Relaxed surfaces of BaHMnPSm2O2F2 (R3m)

Miller indices refer to the conventional cell with roughly a = 4.1 Å, c = 35.0 Å. A slab's termination, or an adsorbate's site, needn't be the most stable one. Unless it was free, the lattice is the bulk crystal's, which may come from another functional.

A (0001) slab (4 Ba, 8 F, 4 H, 4 Mn, 8 O, 4 P and 8 Sm atoms, net moment 3.3 μB), relaxed in r2SCAN with the first 12 atoms held:
40
Lattice="7.0135 0 0 0 8.0813 0 0 0 25.4024" pbc="T T F"
Ba 4.658 0.004 11.035
Ba 1.152 2.017 11.035
Ba 4.658 4.044 11.035
Ba 1.152 6.057 11.035
F 3.488 2.023 12.208
F 6.995 4.038 12.208
F 3.488 6.064 12.208
F 6.995 8.079 12.208
F 4.659 0.001 13.728
F 1.152 2.019 13.728
F 4.659 4.042 13.728
F 1.152 6.06 13.728
Mn 2.345 0.025 8.408
P 3.521 2.028 8.433
Mn 5.852 1.995 8.408
P 0.014 4.033 8.433
Mn 2.345 4.066 8.408
Mn 5.852 6.036 8.408
P 3.521 6.069 8.433
P 0.014 8.073 8.433
H 2.313 0.039 10.113
H 5.82 1.982 10.113
H 2.313 4.079 10.113
H 5.82 6.022 10.113
Sm 6.996 0 14.578
Sm 3.489 2.021 14.578
Sm 6.996 4.04 14.578
Sm 3.489 6.061 14.578
O 2.32 0 15.18
O 5.827 2.021 15.18
O 2.32 4.04 15.18
O 5.827 6.061 15.18
O 6.996 0 16.951
O 3.489 2.02 16.951
O 6.996 4.041 16.951
O 3.489 6.061 16.951
Sm 2.319 0 17.379
Sm 5.826 2.02 17.379
Sm 2.319 4.041 17.379
Sm 5.826 6.061 17.379

A (11-20) slab (12 Ba, 24 F, 12 H, 12 Mn, 24 O, 12 P and 24 Sm atoms), relaxed in r2SCAN:
120
Lattice="7.0135 0 0 -2.3558 23.4381 0 0 0 25.9214" pbc="T T F"
H 4.893 1.131 7.279
H 0.208 12.85 7.279
Ba 2.554 11.558 7.559
Ba -2.131 23.277 7.559
P 2.043 3.23 7.728
F 4.866 10.391 7.687
P 4.372 14.949 7.728
F 0.181 22.11 7.687
Mn 4.347 2.738 7.839
Mn -0.338 14.458 7.839
F 2.591 8.955 7.869
F 4.92 20.674 7.869
Sm -0.046 5.295 8.242
O 4.759 5.805 8.226
O -0.047 7.499 8.172
Sm 2.283 17.014 8.242
O 0.074 17.524 8.226
O 2.282 19.218 8.172
Sm 4.747 8.059 8.301
Sm 0.062 19.778 8.301
Ba 3.599 0.025 9.667
H 1.143 0.733 9.701
F 1.276 10.602 9.663
Ba -1.086 11.744 9.667
H 3.472 12.452 9.701
F 3.605 22.321 9.663
Mn 1.114 2.556 9.821
Mn 3.443 14.275 9.821
P 5.739 3.051 9.86
Sm 1.196 8.139 9.947
P 1.054 14.77 9.86
Sm 3.525 19.858 9.947
Sm 3.461 5.193 9.981
F 5.848 9.119 10.041
Sm -1.223 16.912 9.981
F 1.163 20.838 10.041
O 1.157 5.802 10.081
O 3.492 7.535 10.095
O 3.486 17.521 10.081
O -1.193 19.254 10.095
Ba 0.026 0.034 11.911
H 4.627 0.788 11.856
Mn 4.605 2.587 11.911
P 2.229 3.014 11.918
F 4.707 10.622 11.883
Ba 2.355 11.753 11.911
H -0.058 12.507 11.856
Mn -0.079 14.306 11.911
P 4.558 14.733 11.918
F 0.022 22.341 11.883
Sm -0.046 5.227 12.01
O 4.664 5.77 11.999
O -0.038 7.543 11.972
Sm 4.671 8.13 12.042
F 2.292 9.128 11.956
Sm 2.283 16.946 12.01
O -0.021 17.49 11.999
O 2.291 19.262 11.972
Sm -0.013 19.849 12.042
F 4.621 20.847 11.956
Sm 3.46 5.227 13.911
O 1.157 5.77 13.923
O 3.469 7.543 13.95
Sm 1.164 8.13 13.88
Sm -1.224 16.946 13.911
O 3.486 17.49 13.923
O -1.216 19.262 13.95
Sm 3.493 19.849 13.88
Ba 3.533 0.034 14.01
Mn 1.099 2.587 14.01
P 5.736 3.014 14.003
F 5.799 9.128 13.966
F 1.2 10.622 14.038
Ba -1.152 11.753 14.01
Mn 3.427 14.306 14.01
P 1.051 14.733 14.003
F 1.114 20.847 13.966
F 3.529 22.341 14.038
H 1.12 0.788 14.065
H 3.449 12.507 14.065
O 4.664 5.802 15.84
O -0.015 7.535 15.827
O -0.02 17.521 15.84
O 2.314 19.254 15.827
Sm -0.046 5.193 15.94
F 2.341 9.119 15.88
Sm 2.283 16.912 15.94
F 4.67 20.838 15.88
Sm 4.703 8.139 15.975
Sm 0.018 19.858 15.975
Mn 4.621 2.556 16.101
P 2.232 3.051 16.062
Mn -0.064 14.275 16.101
P 4.561 14.77 16.062
H 4.65 0.733 16.22
H -0.034 12.452 16.22
Ba 0.092 0.025 16.254
F 4.783 10.602 16.259
Ba 2.421 11.744 16.254
F 0.098 22.321 16.259
Sm 1.24 8.059 17.621
Sm 3.569 19.778 17.621
Sm 3.461 5.295 17.68
O 1.252 5.805 17.695
O 3.46 7.499 17.749
Sm -1.224 17.014 17.68
O 3.581 17.524 17.695
O -1.225 19.218 17.749
Mn 0.84 2.738 18.083
F 6.097 8.955 18.052
Mn 3.169 14.458 18.083
F 1.413 20.674 18.052
P 5.55 3.23 18.193
F 1.359 10.391 18.234
P 0.865 14.949 18.193
F 3.688 22.11 18.234
Ba -0.953 11.558 18.363
Ba 1.376 23.277 18.363
H 1.386 1.131 18.643
H 3.715 12.85 18.643

A (01-18) slab (8 Ba, 16 F, 8 H, 8 Mn, 16 O, 8 P and 16 Sm atoms), relaxed in r2SCAN with the first 28 atoms held:
80
Lattice="8.0813 0 0 4.0407 14.9871 0 0 0 27.555" pbc="T T F"
H 4.035 0.778 11.758
H 8.076 0.778 11.758
O 2.021 6.926 12.173
O 6.061 6.926 12.173
Sm 4.04 5.753 12.734
Sm 8.081 5.753 12.734
F 2.019 4.294 13.065
F 6.06 4.294 13.065
Mn 6.068 12.176 13.384
Mn 10.108 12.176 13.384
Sm 6.059 8.702 13.591
Sm 10.1 8.702 13.591
F 2.023 1.649 13.944
F 6.064 1.649 13.944
P 4.031 11.085 13.998
P 8.071 11.085 13.998
Ba 0.004 0.003 14.128
Ba 4.044 0.003 14.128
O 4.042 7.553 14.171
O 8.082 7.553 14.171
H 6.066 13.579 14.5
H 10.107 13.579 14.5
O 4.04 4.74 14.915
O 8.081 4.74 14.915
Sm 2.021 3.567 15.476
Sm 6.061 3.567 15.476
F 4.042 2.108 15.807
F 8.082 2.108 15.807
H 2.029 3.476 7.133
H 6.069 3.476 7.133
Mn 2.021 1.753 7.673
Mn 6.062 1.753 7.673
Ba 4.045 4.718 8.417
Ba 8.085 4.718 8.417
F 2.024 6.315 8.368
F 6.065 6.315 8.368
P 4.032 1.283 8.773
P 8.073 1.283 8.773
O 4.041 9.094 9.695
O 8.082 9.094 9.695
Sm 6.062 7.979 10.089
Sm 10.103 7.979 10.089
F 4.042 6.465 10.358
F 8.083 6.465 10.358
Mn 4.041 14.426 10.45
Mn 8.082 14.426 10.45
Sm 4.044 10.85 11.017
Sm 8.084 10.85 11.017
F 4.038 3.962 11.074
F 8.079 3.962 11.074
P 6.076 13.24 11.185
P 10.117 13.24 11.185
Ba 2.017 2.231 11.259
Ba 6.057 2.231 11.259
O 6.062 9.776 11.568
O 10.102 9.776 11.568
Sm 4.038 6.65 16.229
Sm 8.079 6.65 16.229
Mn 4.041 9.916 16.272
Mn 8.082 9.916 16.272
P 6.058 8.69 16.706
P 10.098 8.69 16.706
F 4.04 14.383 16.768
F 8.081 14.383 16.768
Ba 6.059 12.589 16.901
Ba 10.099 12.589 16.901
O 2.02 5.298 17.069
O 6.061 5.298 17.069
O 2.021 2.464 17.54
O 6.061 2.464 17.54
H 4.038 11.262 17.487
H 8.078 11.262 17.487
Sm 4.041 1.357 18.026
Sm 8.081 1.357 18.026
F 2.02 0.097 18.694
F 6.061 0.097 18.694
Sm 2.02 4.139 18.917
Sm 6.061 4.139 18.917
O 4.041 3.287 19.378
O 8.081 3.287 19.378

A (01-15) slab (16 Ba, 32 F, 16 H, 16 Mn, 32 O, 16 P and 32 Sm atoms, net moment 1.9 μB), relaxed in r2SCAN with the first 72 atoms held:
160
Lattice="8.0813 0 0 0 26.1831 0 0 0 27.3419" pbc="T T F"
O 0 7.926 11.342
O 4.04 7.926 11.342
O 2.021 21.018 11.342
O 6.061 21.018 11.342
Mn 2.027 0.222 11.426
Mn 6.068 0.222 11.426
Mn 4.034 13.314 11.426
Mn 8.075 13.314 11.426
Ba 0.004 3.129 11.564
Ba 4.044 3.129 11.564
Ba 2.017 16.221 11.564
Ba 6.057 16.221 11.564
Sm 2.021 6.897 12.136
Sm 6.061 6.897 12.136
Sm 0 19.989 12.136
Sm 4.04 19.989 12.136
H 2.026 1.828 12.224
H 6.066 1.828 12.224
H 4.035 14.919 12.224
H 8.076 14.919 12.224
P 2.03 12.375 12.255
P 6.071 12.375 12.255
P 4.031 25.467 12.255
P 8.071 25.467 12.255
Sm 0.002 9.96 12.356
Sm 4.043 9.96 12.356
Sm 2.018 23.052 12.356
Sm 6.059 23.052 12.356
F 0.001 5.54 12.765
F 4.042 5.54 12.765
F 2.019 18.632 12.765
F 6.06 18.632 12.765
O 2.019 8.958 13.164
O 6.06 8.958 13.164
O 0.001 22.049 13.164
O 4.042 22.049 13.164
F 4.038 3.138 14.178
F 8.079 3.138 14.178
F 2.023 16.23 14.178
F 6.064 16.23 14.178
O 2.021 6.363 14.481
O 6.061 6.363 14.481
O 0 19.455 14.481
O 4.04 19.455 14.481
Mn 2.027 11.751 14.565
Mn 6.068 11.751 14.565
Mn 4.034 24.842 14.565
Mn 8.075 24.842 14.565
Ba 2.017 1.566 14.703
Ba 6.057 1.566 14.703
Ba 0.004 14.658 14.703
Ba 4.044 14.658 14.703
Sm 0 5.334 15.275
Sm 4.04 5.334 15.275
Sm 2.021 18.426 15.275
Sm 6.061 18.426 15.275
H 4.035 0.265 15.363
H 8.076 0.265 15.363
P 4.031 10.812 15.394
P 8.071 10.812 15.394
H 2.026 13.356 15.363
H 6.066 13.356 15.363
P 2.03 23.904 15.394
P 6.071 23.904 15.394
Sm 2.018 8.397 15.495
Sm 6.059 8.397 15.495
Sm 0.002 21.488 15.495
Sm 4.043 21.488 15.495
F 2.019 3.977 15.904
F 6.06 3.977 15.904
F 0.001 17.068 15.904
F 4.042 17.068 15.904
F 8.08 6.444 7.749
F 4.04 6.505 7.705
F 6.063 19.536 7.749
F 2.021 19.597 7.705
Mn 4.032 1.807 8.072
Mn 2.029 14.899 8.072
Ba 2.057 4.957 8.206
Ba 6.022 4.957 8.208
Ba 0.039 18.049 8.208
Ba 4.004 18.049 8.206
Mn 0.013 1.614 8.374
Mn 6.048 14.705 8.374
H 8.079 3.387 8.54
O 2.016 9.461 8.473
O 6.063 9.456 8.473
H 6.064 16.479 8.54
O 8.079 22.548 8.473
O 4.045 22.552 8.473
H 4.039 3.457 8.926
H 2.022 16.549 8.926
P 2.087 0.725 9.016
P 6.03 0.738 9.007
P 0.031 13.83 9.007
P 3.974 13.817 9.016
Sm 0 8.467 9.097
Sm 4.038 8.477 9.098
Sm 2.023 21.569 9.098
Sm 6.061 21.558 9.097
Sm 6.06 11.444 9.416
Sm 2.014 11.456 9.407
Sm 0.001 24.536 9.416
Sm 4.047 24.547 9.407
F 2.03 7.023 9.665
F 6.049 7.02 9.666
F 0.012 20.112 9.666
F 4.031 20.114 9.665
O 4.04 10.548 10.129
O 8.079 10.542 10.129
O 2.021 23.64 10.129
O 6.063 23.634 10.129
F 1.998 4.649 10.848
F 6.089 4.648 10.848
F 4.063 17.741 10.848
F 8.054 17.74 10.848
O 0.001 7.389 16.229
O 4.042 7.39 16.229
O 2.019 20.481 16.229
O 6.06 20.481 16.229
F 2.012 1.577 17.335
F 6.053 1.577 17.335
F 0.008 14.668 17.335
F 4.049 14.668 17.335
O 4.04 4.825 17.49
O 8.08 4.825 17.49
O 2.021 17.917 17.49
O 6.062 17.917 17.49
Mn 0.017 10.294 17.799
Mn 4.057 10.294 17.799
Mn 2.004 23.385 17.799
Mn 6.044 23.386 17.799
Ba 4.031 0.069 18.111
Ba 8.072 0.068 18.111
Ba 2.03 13.16 18.111
Ba 6.071 13.16 18.111
Sm 2.02 3.924 18.245
Sm 6.061 3.924 18.245
Sm 0 17.015 18.245
Sm 4.041 17.015 18.245
P 2.035 9.316 18.374
P 6.076 9.316 18.373
P 4.026 22.407 18.374
P 8.067 22.408 18.373
Sm -0.001 6.922 18.499
Sm 4.04 6.922 18.499
Sm 2.021 20.014 18.499
Sm 6.062 20.014 18.499
H 0.008 11.809 18.735
H 4.049 11.808 18.734
H 2.012 24.9 18.734
H 6.053 24.9 18.735
F 4.033 2.622 19.095
F 8.074 2.622 19.095
O 2.021 5.966 19.096
O 6.061 5.966 19.096
F 2.028 15.713 19.095
F 6.069 15.713 19.095
O 0 19.057 19.096
O 4.04 19.057 19.096
